Relaxed structures from a DFT study of the asymmetric 50.1° grain boundary (2 -3 0)/(-2 8 -7) (Σ39) in L12 Ni3Si

They can include metastable forms and reference structures, such as a clean host or a free molecule. Learned potentials proposed many of the starting structures, and made any amorphous part.

A form of the boundary (297 Ni and 99 Si atoms), relaxed in r2SCAN:
396
Lattice="10.3924 0 -0.0015 -3.4641 12.4901 0.0112 4.9125 -0.9552 32.2008" pbc="T T T"
Ni 0 0 0
Ni 6.934 0.018 0.003
Si 1.716 6.266 0.003
Ni 3.472 10.114 0.415
Ni 6.933 10.1 0.425
Ni 1.73 3.849 0.495
Ni 5.198 3.825 0.512
Ni 8.656 3.833 0.506
Ni -0.008 10.084 0.463
Ni 0.001 7.67 0.933
Si 1.717 1.433 0.979
Si 5.2 1.45 0.982
Si 8.668 1.436 0.992
Ni 3.452 7.736 0.995
Ni 6.946 7.715 0.971
Ni -0.006 5.265 1.441
Ni 3.479 5.314 1.368
Ni 6.919 5.29 1.444
Ni -1.741 11.545 1.439
Ni 1.737 11.539 1.423
Ni 5.204 11.54 1.439
Ni 0.01 2.839 1.948
Si -1.727 9.141 1.913
Si 1.74 9.133 1.879
Si 5.193 9.125 1.877
Ni 3.44 2.933 1.994
Ni 6.932 2.903 1.986
Ni 3.467 0.511 2.399
Ni 6.931 0.493 2.41
Ni 1.74 6.708 2.393
Ni 8.642 6.706 2.388
Ni 5.21 6.752 2.378
Ni 10.37 0.429 2.547
Ni 3.463 10.538 2.826
Ni 6.934 10.477 2.795
Si 1.72 4.324 2.884
Si 5.218 4.299 2.913
Si 8.646 4.316 2.878
Ni 0.016 10.612 2.872
Ni -0.009 8.202 3.277
Ni 1.734 1.877 3.42
Ni 5.191 1.932 3.389
Ni 8.643 1.951 3.427
Ni 3.455 8.088 3.437
Ni 6.969 8.133 3.439
Ni 3.531 5.64 3.743
Ni -0.013 5.806 3.821
Si -1.676 12 3.829
Si 1.739 12.047 3.819
Ni 6.852 5.696 3.862
Si 5.089 12.038 3.861
Ni 1.748 9.579 4.232
Ni 5.157 9.564 4.247
Ni 0.024 3.391 4.302
Ni -1.675 9.698 4.356
Ni 6.818 3.325 4.531
Ni 3.485 3.357 4.457
Si 5.237 7.179 4.733
Si 8.746 7.299 4.694
Ni 6.923 0.959 4.847
Si 1.686 7.184 4.769
Ni 3.532 0.93 4.878
Ni 6.845 11.218 5.036
Ni 10.288 1.092 5.068
Ni 8.667 4.763 5.18
Ni 3.342 11.095 5.238
Ni 1.667 4.849 5.25
Ni 0.197 11.073 5.324
Si 1.733 2.316 5.672
Ni 5.234 4.776 5.656
Ni 0.076 8.563 5.675
Si 8.653 2.525 5.775
Ni 6.995 8.909 5.806
Si 4.974 2.412 5.924
Ni 3.366 8.759 5.883
Ni 3.403 6.304 5.972
Ni 7.26 6.459 6.124
Ni 1.763 -0.125 6.176
Ni -0.204 6.218 6.272
Si 5.103 10.268 6.362
Ni 5.378 0.11 6.518
Ni 8.494 0.109 6.601
Ni 0.04 3.773 6.748
Si 1.544 9.935 6.746
Ni 5.216 7.622 6.945
Ni -1.313 10.064 6.935
Ni 2.938 3.692 6.98
Ni 6.85 2.079 7.067
Ni 1.688 7.548 7.245
Ni 3.433 1.252 7.39
Ni 7.855 4.342 7.435
Ni 6.953 11.01 7.356
Ni 1.035 1.652 7.714
Si 1.562 5.287 7.704
Si 5.896 5.587 7.681
Ni 3.339 10.876 7.763
Ni -0.688 7.965 7.923
Si 7.471 8.741 8.017
Ni 9.06 2.28 8.083
Ni 5.029 3.608 8.06
Ni 0.512 11.421 8.07
Ni 3.645 6.007 8.215
Ni 5.284 9.46 8.418
Ni 7.827 6.57 8.533
Si -1.675 12.005 8.547
Si 7.502 0.605 8.71
Ni 10.042 5.714 8.675
Si 3.389 8.233 8.726
Ni 9.874 0.211 8.861
Ni 5.355 1.444 8.891
Ni 1.331 9.215 9.04
Si 3.007 2.603 9.178
Ni 0.747 3.499 9.192
Ni 5.573 7.239 9.293
Ni -1.027 9.816 9.368
Si 8.836 4.058 9.547
Ni 6.603 4.856 9.728
Ni 1.798 6.682 9.734
Ni 7.072 10.494 9.677
Ni 4.756 11.248 9.81
Ni 2.362 11.824 9.83
Ni 3.548 0.347 9.971
Ni 1.311 1.223 10.134
Ni 7.132 2.561 10.158
Si 4.451 5.492 10.169
Si -0.37 7.524 10.153
Ni 7.638 8.217 10.325
Ni 9.455 1.952 10.432
Ni 4.825 3.317 10.571
Ni 3.149 9.68 10.612
Ni 2.53 4.386 10.688
Si 5.422 9.06 10.715
Si 0.68 10.611 10.814
Ni 8.389 5.985 10.941
Ni 0.242 5.129 10.992
Ni 8.789 11.458 11.04
Si 9.952 -0.274 11.205
Ni 7.627 0.484 11.284
Ni 3.681 7.416 11.278
Si 5.357 1.18 11.375
Ni 6.092 6.637 11.491
Ni 1.343 8.343 11.543
Ni 3.008 2.118 11.595
Si 11.12 2.944 11.744
Ni 9.399 9.16 11.744
Ni 8.734 3.736 11.879
Ni 7.114 9.956 12.031
Si 6.479 4.432 12.09
Ni 4.764 10.755 12.187
Ni 2.453 11.491 12.235
Si 1.896 6.127 12.344
Ni 3.617 -0.105 12.413
Ni 4.192 5.237 12.351
Ni 11.663 0.717 12.584
Ni 9.984 6.92 12.551
Ni 9.332 1.491 12.789
Ni 7.021 2.264 12.786
Si 7.705 7.734 12.765
Ni 5.327 8.479 12.936
Ni 4.736 3.008 13.048
Si 3.04 9.268 13.02
Ni 2.41 3.866 13.185
Ni 0.718 10.106 13.188
Ni 10.489 4.666 13.378
Ni 8.181 5.511 13.446
Si 8.822 10.939 13.406
Ni 6.498 11.73 13.581
Si 7.644 0.025 13.701
Ni 5.361 0.795 13.84
Ni 5.878 6.26 13.795
Ni 3.579 7.066 13.823
Si 3.021 1.625 14.015
Ni 1.302 7.877 13.995
Ni 11.099 2.439 14.191
Ni 9.389 8.681 14.176
Si 8.8 3.244 14.328
Ni 7.07 9.467 14.377
Ni 6.509 4.011 14.465
Ni 4.776 10.25 14.551
Ni 2.466 11.035 14.632
Si 4.179 4.793 14.695
Ni 1.876 5.622 14.79
Ni 0.157 11.86 14.812
Ni 11.702 0.188 14.985
Si 9.961 6.424 14.962
Ni 7.665 7.228 15.139
Ni 9.394 0.986 15.175
Ni 7.091 1.782 15.246
Si 5.338 8.018 15.338
Ni 4.774 2.572 15.444
Ni 3.043 8.799 15.463
Ni 2.452 3.38 15.612
Si 0.731 9.615 15.615
Ni 10.544 4.2 15.795
Ni 8.802 10.428 15.791
Ni 8.235 4.996 15.917
Si 6.491 11.236 15.971
Ni 7.65 -0.464 16.101
Ni 5.918 5.781 16.101
Si 5.345 0.326 16.232
Ni 3.601 6.566 16.285
Ni 3.034 1.134 16.411
Ni 1.292 7.362 16.407
Si 11.105 1.947 16.588
Ni 9.384 8.182 16.591
Ni 8.793 2.764 16.739
Ni 7.062 8.991 16.758
Si 6.498 3.545 16.865
Ni 4.745 9.781 16.957
Ni 2.443 10.576 17.027
Ni 4.171 4.335 17.064
Si 1.875 5.138 17.241
Ni 0.134 11.374 17.217
Ni 11.679 -0.297 17.39
Ni 9.96 5.941 17.413
Si 7.658 6.769 17.508
Ni 9.37 0.528 17.57
Ni 7.06 1.312 17.652
Ni 5.327 7.551 17.737
Ni 4.766 2.096 17.826
Si 3.036 8.318 17.874
Ni 2.447 2.881 18.027
Ni 0.737 9.123 18.011
Ni 10.534 3.685 18.207
Si 8.815 9.938 18.188
Ni 8.257 4.496 18.38
Ni 5.958 5.302 18.408
Ni 6.475 10.768 18.362
Si 4.192 11.537 18.501
Ni 5.338 -0.167 18.621
Si 3.014 0.624 18.797
Ni 3.655 6.051 18.756
Ni 1.347 6.896 18.824
Ni 11.118 1.456 19.015
Ni 9.426 7.696 19.018
Si 8.796 2.295 19.182
Ni 7.1 8.554 19.155
Ni 6.509 3.084 19.267
Si 4.131 3.828 19.437
Ni 4.815 9.298 19.416
Ni 2.504 10.072 19.413
Ni 0.173 10.845 19.619
Ni 1.852 4.643 19.652
Ni 8.219 11.667 19.79
Si 9.94 5.435 19.859
Ni 7.644 6.325 19.852
Ni 9.383 0.071 19.968
Ni 7.072 0.807 20.016
Si 5.357 7.13 20.112
Ni 4.722 1.607 20.171
Ni 3.102 7.826 20.324
Ni 2.437 2.402 20.459
Si 0.716 8.619 20.459
Ni 8.828 9.445 20.608
Ni 10.493 3.22 20.66
Ni 5.744 4.926 20.712
Si 6.479 10.382 20.827
Ni 8.155 4.147 20.925
Ni 4.21 11.079 20.918
Si 1.884 11.836 20.997
Ni 3.047 0.104 21.162
Ni 11.594 6.433 21.21
Ni 3.447 5.578 21.262
Si 11.156 0.952 21.388
Si 6.414 2.503 21.487
Ni 9.306 7.176 21.515
Ni 8.687 1.882 21.59
Ni 7.011 8.245 21.631
Ni 2.381 9.611 21.77
Ni 4.198 3.346 21.877
Si 12.206 4.039 22.049
Si 7.385 6.07 22.033
Ni 4.704 9.001 22.045
Ni 10.525 10.34 22.069
Ni 8.288 11.216 22.231
Ni 9.474 -0.261 22.372
Ni 7.08 0.314 22.392
Ni 4.764 1.068 22.525
Ni 10.038 4.881 22.468
Ni 5.233 6.706 22.475
Si 3 7.504 22.655
Ni 12.863 1.746 22.834
Ni 6.263 4.324 22.909
Ni 11.089 8.063 23.011
Si 8.829 8.959 23.025
Ni 10.505 2.347 23.162
Ni 6.481 10.118 23.311
Ni 1.962 11.352 23.341
Si 8.447 3.329 23.476
Ni 1.794 5.848 23.528
Si 4.334 10.958 23.493
Si 13.511 -0.442 23.655
Ni 4.009 4.993 23.669
Ni 6.552 2.102 23.785
Ni 8.191 5.556 23.987
Ni 11.324 0.141 24.133
Ni 6.808 7.954 24.143
Ni 2.776 9.283 24.119
Si 4.365 2.821 24.185
Ni 12.524 3.597 24.279
Ni 8.497 0.687 24.439
Si 5.94 5.975 24.521
Si 10.274 6.275 24.499
Ni 10.801 9.911 24.489
Ni 4.883 0.553 24.846
Ni 3.981 7.22 24.767
Ni 8.403 10.31 24.812
Ni 10.148 4.015 24.958
Ni 4.986 9.483 25.135
Ni 8.898 7.87 25.223
Ni 13.149 1.499 25.267
Ni 6.62 3.94 25.257
Si 10.292 1.627 25.456
Ni 11.796 7.789 25.454
Ni 3.342 11.454 25.601
Ni 6.458 11.452 25.685
Si 6.733 1.295 25.84
Ni 12.04 5.344 25.93
Ni 10.073 11.688 26.026
Ni 4.576 5.104 26.078
Ni 8.433 5.259 26.231
Ni 8.47 2.804 26.319
Si 6.862 9.15 26.278
Ni 4.841 2.653 26.397
Si 3.183 9.037 26.427
Ni 11.76 2.999 26.527
Ni 6.602 6.787 26.546
Si 10.103 9.247 26.53
Ni 11.639 0.49 26.878
Ni 8.494 0.467 26.964
Ni 10.169 6.714 26.952
Ni 3.169 6.799 27.023
Ni 1.548 10.47 27.135
Ni 4.991 0.344 27.166
Ni 8.304 10.633 27.324
Si 10.15 4.379 27.433
Ni 4.913 10.603 27.356
Si 3.09 4.264 27.508
Si 6.6 4.383 27.469
Ni 5.018 8.238 27.672
Ni 8.352 8.205 27.745
Ni 13.511 1.865 27.846
Ni 11.812 8.171 27.9
Ni 6.679 1.998 27.956
Ni 10.089 1.984 27.97
Si 6.747 -0.476 28.342
Ni 4.984 5.867 28.34
Si 10.098 -0.485 28.384
Si 13.512 -0.438 28.374
Ni 11.849 5.756 28.381
Ni 8.305 5.923 28.459
Ni 4.867 3.43 28.763
Ni 8.381 3.474 28.766
Ni 3.193 9.611 28.776
Ni 6.645 9.63 28.813
Ni 10.102 9.685 28.782
Ni 11.845 3.36 28.925
Ni 11.82 0.951 29.33
Si 3.191 7.247 29.325
Si 10.116 7.238 29.319
Si 6.618 7.263 29.289
Ni 8.373 1.024 29.376
Ni 4.902 1.085 29.407
Ni 1.466 11.133 29.655
Ni 6.626 4.81 29.824
Ni 3.194 4.856 29.815
Ni 10.096 4.854 29.809
Ni 4.905 11.069 29.793
Ni 8.369 11.051 29.804
Ni 8.396 8.629 30.209
Ni 4.904 8.659 30.216
Si 6.643 2.437 30.325
Si 10.096 2.43 30.324
Si 13.563 2.421 30.289
Ni 11.826 8.723 30.255
Ni 6.632 0.023 30.763
Ni 10.099 0.023 30.78
Ni 13.577 0.018 30.763
Ni 8.357 6.248 30.835
Ni 4.917 6.273 30.759
Ni 11.842 6.297 30.762
Ni 4.89 3.847 31.231
Ni 8.384 3.827 31.208
Si 3.168 10.126 31.211
Si 6.636 10.112 31.22
Si 10.119 10.129 31.224
Ni 11.835 3.892 31.269
Ni 11.844 1.479 31.739
Ni 3.18 7.729 31.697
Ni 6.638 7.738 31.691
Ni 10.106 7.714 31.708
Ni 8.364 1.449 31.788
Ni 4.903 1.463 31.778
Ni 8.366 -0.945 32.188
Si 3.18 5.29 32.201
Si 10.12 5.296 32.199

A form of the boundary (294 Ni and 98 Si atoms), relaxed in r2SCAN:
392
Lattice="10.3924 0 -0.008 -3.4641 12.4901 0.0016 4.8672 3.6988 31.8936" pbc="T T T"
Si 1.73 0 0
Si 5.196 0 0
Ni 0.002 6.237 0.001
Ni 3.464 6.245 0
Ni 6.902 6.251 0.003
Si 5.174 12.487 0.004
Ni 1.733 10.07 0.444
Ni 5.195 10.074 0.443
Ni 0.002 3.846 0.534
Ni 3.46 3.846 0.541
Ni 6.934 3.862 0.495
Ni -1.734 10.08 0.451
Si -1.73 7.677 0.932
Si 1.737 7.682 0.947
Si 5.187 7.678 0.935
Ni -0.003 1.443 0.985
Ni 3.465 1.447 0.975
Ni 6.929 1.478 1.008
Ni 0.001 11.527 1.409
Ni 3.464 11.541 1.379
Ni 6.923 11.52 1.416
Ni 1.739 5.29 1.47
Ni 5.187 5.277 1.457
Ni 8.668 5.287 1.478
Ni 0.003 9.121 1.896
Ni 3.467 9.136 1.904
Ni 6.919 9.089 1.863
Si 1.735 2.895 1.965
Si 5.197 2.89 1.963
Si 8.662 2.888 1.953
Ni 1.739 0.489 2.393
Ni 5.195 0.49 2.396
Ni 8.65 0.488 2.403
Ni 0.007 6.732 2.422
Ni 3.455 6.734 2.391
Ni 6.936 6.706 2.415
Si -1.735 10.561 2.825
Si 1.724 10.564 2.815
Si 5.191 10.567 2.837
Ni 6.915 4.29 2.897
Ni 0.037 4.355 2.94
Ni 3.447 4.383 3.024
Ni 3.478 1.956 3.334
Ni 5.179 8.131 3.35
Ni 8.669 8.163 3.334
Ni 10.388 1.929 3.388
Ni 1.735 8.167 3.351
Ni 6.92 1.902 3.476
Ni 3.443 11.935 3.74
Si 5.212 5.759 3.796
Ni -0.013 12.019 3.822
Ni 6.952 12.019 3.794
Si 1.716 5.765 3.907
Si 8.694 5.784 3.89
Ni 6.897 9.607 4.21
Ni 8.712 3.42 4.319
Ni 0 9.606 4.284
Ni 1.706 3.326 4.397
Ni 5.184 3.396 4.434
Ni 3.489 9.56 4.362
Si 1.686 0.976 4.818
Si 5.146 0.95 4.802
Si 8.711 0.957 4.784
Ni 3.403 7.113 4.815
Ni 6.955 7.236 4.807
Ni -0.005 7.235 4.876
Ni -1.769 10.984 5.197
Ni 1.736 10.987 5.213
Ni 5.216 11.095 5.196
Ni 6.987 4.849 5.266
Ni 0.091 4.837 5.422
Ni 3.43 2.268 5.713
Ni 3.255 4.717 5.658
Si 1.748 8.642 5.678
Si 5.15 8.608 5.703
Si 8.642 8.654 5.702
Ni 10.322 2.391 5.865
Ni 7.12 2.516 5.876
Ni 3.448 12.565 6.025
Ni 5.153 6.141 6.115
Ni -0.175 12.464 6.228
Ni 6.997 12.452 6.213
Ni 8.676 6.247 6.348
Ni 1.668 6.421 6.466
Ni 6.832 9.922 6.574
Si 5.297 3.875 6.696
Si 8.738 3.945 6.73
Ni -0.082 10.08 6.694
Ni 3.691 10.25 6.834
Si 1.504 3.789 7.001
Ni 5.371 1.614 7.144
Ni 6.758 7.588 7.183
Ni 3.62 7.753 7.232
Ni 8.666 1.206 7.266
Si 1.627 11.725 7.282
Ni 1.631 1.463 7.413
Ni -0.32 7.811 7.453
Ni 6.953 5.257 7.713
Ni 8.431 11.168 7.722
Si 5.607 11.507 7.758
Ni 3.43 3.097 7.856
Ni 1.73 9.204 7.87
Ni 0.069 5.287 8.004
Ni 10.029 2.821 8.338
Ni 7.447 3.017 8.449
Si 5.016 6.327 8.371
Ni 3.464 12.361 8.409
Ni 2.922 5.424 8.461
Si 8.035 8.844 8.456
Ni 5.515 9.388 8.531
Ni 0.242 13.277 8.528
Si 1.486 7.112 8.681
Ni 5.273 4.035 8.984
Si 3.377 10.161 9.146
Ni 7.011 12.889 9.052
Ni 8.81 6.638 9.246
Ni 1.184 11.128 9.329
Ni 1.563 3.567 9.543
Si -1.136 11.922 9.531
Si 8.336 1.221 9.608
Ni 6.47 7.406 9.617
Ni -0.614 9.566 9.596
Ni 5.823 1.73 9.723
Ni 3.904 7.978 9.694
Si 9.209 4.362 9.887
Si 3.663 2.659 10.035
Ni 7.467 10.488 10.071
Ni 5.203 11.365 10.128
Ni 7.034 5.075 10.222
Ni 1.636 8.89 10.223
Ni 4.632 5.791 10.513
Ni 1.85 1.31 10.718
Ni 2.95 12.079 10.706
Ni 10.038 2.275 10.815
Ni 2.224 6.583 10.757
Si -0.011 7.383 10.851
Ni 0.663 12.905 10.853
Ni 7.63 2.869 11.023
Ni 8.193 8.296 10.976
Si 5.808 9.041 11.102
Ni 5.337 3.576 11.375
Ni 10.943 4.963 11.367
Ni 3.615 9.825 11.402
Ni 2.934 4.372 11.472
Si 7.03 12.329 11.605
Ni 8.749 5.986 11.679
Si 1.309 10.703 11.673
Ni 9.323 11.4 11.652
Ni 4.788 13.11 11.859
Ni 6.465 6.802 11.956
Ni 4.155 7.561 12.1
Si 2.421 13.876 12.153
Ni 10.036 9.201 12.276
Ni 3.548 2.183 12.363
Si 11.665 2.974 12.415
Ni 1.944 8.382 12.482
Ni 9.256 3.774 12.584
Ni 7.631 10.002 12.565
Si 7.01 4.6 12.712
Ni 5.374 10.876 12.656
Ni 4.728 5.345 12.946
Ni 3.056 11.62 13.03
Si 2.441 6.135 13.093
Ni 10.552 6.912 13.121
Ni 0.659 12.409 13.185
Ni 8.738 13.2 13.153
Ni 9.934 1.546 13.289
Si 8.173 7.768 13.319
Ni 7.583 2.298 13.504
Ni 5.855 8.599 13.518
Ni 5.293 3.117 13.772
Si 3.593 9.383 13.783
Ni 3.001 3.958 13.918
Ni 11.079 4.72 13.933
Ni 1.244 10.178 13.964
Si 9.331 10.955 14.045
Ni 8.755 5.579 14.124
Ni 7.045 11.787 14.141
Ni 6.433 6.349 14.366
Si 4.753 12.598 14.351
Ni 4.115 7.138 14.507
Ni 2.419 13.377 14.564
Ni 9.852 8.705 14.685
Si 0.113 14.187 14.723
Ni 11.668 2.476 14.769
Ni 1.766 7.924 14.812
Si 9.336 3.285 14.928
Ni 7.582 9.541 14.982
Ni 7.042 4.088 15.117
Ni 5.298 10.372 15.118
Si 4.729 4.89 15.347
Ni 2.997 11.137 15.388
Ni 2.393 5.705 15.507
Si 10.474 6.47 15.568
Ni 0.71 11.957 15.562
Ni 8.788 12.741 15.586
Ni 6.459 13.54 15.724
Ni 8.172 7.3 15.767
Si 5.885 8.093 15.949
Ni 4.153 14.338 15.95
Ni 3.599 8.886 16.13
Ni 5.312 2.646 16.173
Ni 2.983 3.445 16.311
Ni 11.061 4.229 16.336
Si 1.297 9.716 16.329
Ni 9.378 10.481 16.39
Ni 8.774 5.049 16.509
Si 7.042 11.296 16.551
Ni 6.473 5.814 16.779
Ni 4.729 12.098 16.78
Ni 4.189 6.645 16.916
Si 2.435 12.901 16.97
Ni 10.005 8.262 17.086
Ni 0.103 13.711 17.128
Si 11.658 1.999 17.174
Ni 1.919 7.481 17.213
Ni 9.352 2.809 17.334
Ni 7.656 9.048 17.391
Si 7.018 3.588 17.546
Ni 5.338 9.837 17.531
Ni 4.726 4.4 17.756
Ni 3.016 10.607 17.774
Si 2.44 5.231 17.852
Ni 10.527 6.008 17.934
Ni 0.692 11.466 17.965
Ni 8.77 12.228 17.98
Si 8.178 6.803 18.114
Ni 6.478 13.069 18.126
Ni 5.916 7.587 18.38
Ni 4.188 13.888 18.394
Si 3.598 8.419 18.579
Ni 1.837 14.64 18.608
Ni 3.033 2.986 18.745
Ni 11.112 3.777 18.713
Ni 1.219 9.275 18.777
Si 9.33 10.052 18.804
Ni 8.715 4.567 18.868
Ni 7.043 10.841 18.952
Ni 6.397 5.311 19.242
Si 4.761 11.586 19.186
Ni 4.14 6.184 19.333
Ni 2.515 12.412 19.314
Ni 9.827 7.804 19.415
Si 0.106 13.213 19.482
Ni 8.223 14.003 19.535
Ni 1.735 6.986 19.622
Si 9.35 2.311 19.744
Ni 7.616 8.626 19.797
Ni 5.306 9.384 19.942
Ni 6.983 3.076 20.039
Ni 2.448 4.786 20.245
Si 10.462 5.483 20.225
Ni 3.022 10.2 20.218
Si 4.741 3.857 20.293
Ni 8.837 11.814 20.426
Ni 8.156 6.361 20.495
Ni 0.828 11.223 20.53
Ni 6.434 12.61 20.523
Si 5.963 7.145 20.796
Ni 3.578 7.89 20.922
Ni 4.141 13.317 20.874
Ni 11.108 3.281 21.045
Si 11.782 8.803 21.046
Ni 9.547 9.603 21.14
Ni 1.733 13.911 21.083
Ni 8.821 4.107 21.192
Ni 9.921 14.876 21.179
Ni 7.139 10.395 21.385
Ni 10.135 7.296 21.675
Ni 4.737 11.111 21.675
Ni 6.568 4.821 21.77
Ni 4.304 5.698 21.826
Si 8.108 13.527 21.863
Si 2.562 11.825 22.01
Ni 7.867 8.208 22.204
Ni 5.948 14.457 22.175
Ni 12.384 6.62 22.302
Ni 5.301 8.78 22.281
Si 3.435 14.965 22.289
Si 12.907 4.264 22.367
Ni 10.208 12.619 22.354
Ni 10.587 5.058 22.569
Ni 2.961 9.548 22.652
Ni 4.76 3.297 22.845
Si 8.394 6.025 22.752
Ni 6.498 12.151 22.914
Si 10.285 9.074 23.217
Ni 11.529 2.909 23.37
Ni 6.256 6.798 23.367
Si 3.736 7.342 23.441
Ni 8.849 10.762 23.437
Ni 4.324 13.169 23.449
Ni 8.307 3.825 23.489
Si 6.755 9.859 23.527
Ni 1.742 13.365 23.559
Ni 11.702 10.899 23.894
Ni 10.041 6.982 24.028
Ni 8.341 13.089 24.042
Si 6.164 4.679 24.14
Ni 3.34 5.018 24.175
Ni 4.818 10.929 24.185
Ni 12.091 8.375 24.445
Ni 10.14 14.723 24.485
Si 10.144 4.461 24.616
Ni 3.105 14.98 24.632
Ni 8.151 8.434 24.665
Ni 5.013 8.599 24.715
Ni 6.4 14.572 24.754
Si 10.267 12.397 24.897
Ni 8.08 5.936 25.064
Ni 11.853 6.106 25.204
Si 3.033 12.241 25.167
Si 6.474 12.311 25.202
Ni 4.939 6.264 25.323
Ni 10.103 9.765 25.432
Ni 3.095 9.939 25.549
Ni 4.774 3.734 25.684
Ni 11.946 3.722 25.669
Ni 6.618 10.046 25.783
Ni 8.323 3.621 25.873
Ni 4.651 13.67 26.021
Ni 1.449 13.795 26.033
Si 3.129 7.532 26.195
Si 10.023 7.544 26.22
Si 6.621 7.578 26.195
Ni 8.516 11.469 26.24
Ni 8.341 13.918 26.185
Ni 11.68 11.349 26.476
Ni 4.784 11.337 26.631
Ni 6.555 5.092 26.702
Ni 10.035 5.199 26.685
Ni 13.54 5.202 26.701
Ni 11.776 8.951 27.022
Ni 4.816 8.95 27.09
Ni 8.368 9.073 27.082
Si 3.06 15.229 27.114
Si 6.624 15.236 27.096
Si 10.085 15.21 27.079
Ni 8.282 6.626 27.535
Ni 6.587 12.79 27.464
Ni 10.065 12.86 27.501
Ni 11.771 6.58 27.614
Ni 3.059 12.766 27.578
Ni 4.874 6.58 27.688
Si 3.077 10.402 28.008
Si 10.055 10.421 27.991
Ni 4.819 4.167 28.104
Ni 11.784 4.167 28.076
Si 6.559 10.427 28.102
Ni 8.328 4.251 28.158
Ni 4.851 14.284 28.422
Ni 10.036 8.019 28.547
Ni 6.592 8.055 28.548
Ni 1.383 14.257 28.51
Ni 3.102 8.023 28.564
Ni 8.293 14.23 28.563
Ni 8.324 11.803 28.874
Ni 11.734 11.831 28.958
Ni 4.856 11.896 29.001
Si 6.58 5.619 29.061
Si 10.047 5.622 29.082
Si 13.506 5.625 29.073
Ni 4.835 9.48 29.483
Ni 8.316 9.452 29.507
Ni 11.764 9.454 29.475
Ni 3.121 15.699 29.495
Ni 6.576 15.697 29.501
Ni 10.032 15.697 29.505
Si 3.109 13.298 29.945
Si 6.574 13.296 29.934
Si 10.036 13.291 29.933
Ni 4.852 7.097 30.034
Ni 8.303 7.05 29.994
Ni 11.768 7.065 30.002
Ni 3.103 10.899 30.419
Ni 6.584 10.91 30.44
Ni 10.032 10.897 30.428
Ni 8.307 4.645 30.518
Ni 4.848 4.666 30.482
Ni 11.77 4.659 30.488
Ni 4.842 14.709 30.889
Ni 8.306 14.74 30.923
Ni 11.774 14.743 30.913
Si 6.584 8.509 30.963
Si 10.034 8.504 30.951
Si 13.501 8.509 30.965
Ni 13.505 6.106 31.447
Ni 4.837 12.324 31.403
Ni 8.311 12.34 31.357
Ni 11.769 12.34 31.364
Ni 6.576 6.112 31.454
Ni 10.038 6.116 31.454
